Relaxed surfaces of PrOs2B2 (Fddd)

Miller indices refer to the conventional cell with roughly a = 6.6 Å, b = 9.2 Å, c = 10.1 Å. A slab's termination, or an adsorbate's site, needn't be the most stable one. Unless it was free, the lattice is the bulk crystal's, which may come from another functional.

A (111) slab (8 B, 8 Os and 4 Pr atoms), relaxed in RPBE:
20
Lattice="5.6946 0 0 -1.9404 5.7467 0 0 0 23.8998" pbc="T T F"
Pr 4.338 1.191 7.857
B 2.911 3.531 8.3
Os 1.48 2.056 8.457
B 2.071 0.309 9.358
Os -1.251 4.383 9.39
Os 1.585 4.548 9.576
B 0.085 2.866 9.861
Os 0.5 1.007 10.823
B 3.018 5.027 11.035
Pr 3.366 2.132 11.384
Pr 0.515 4.291 12.515
B 0.863 1.396 12.865
Os 3.381 5.416 13.076
B 3.796 3.557 14.038
Os 2.296 1.875 14.324
B 3.75 0.368 14.542
Os -0.563 2.04 14.51
Os 2.4 4.367 15.443
B 0.969 2.892 15.599
Pr -0.458 5.232 16.042
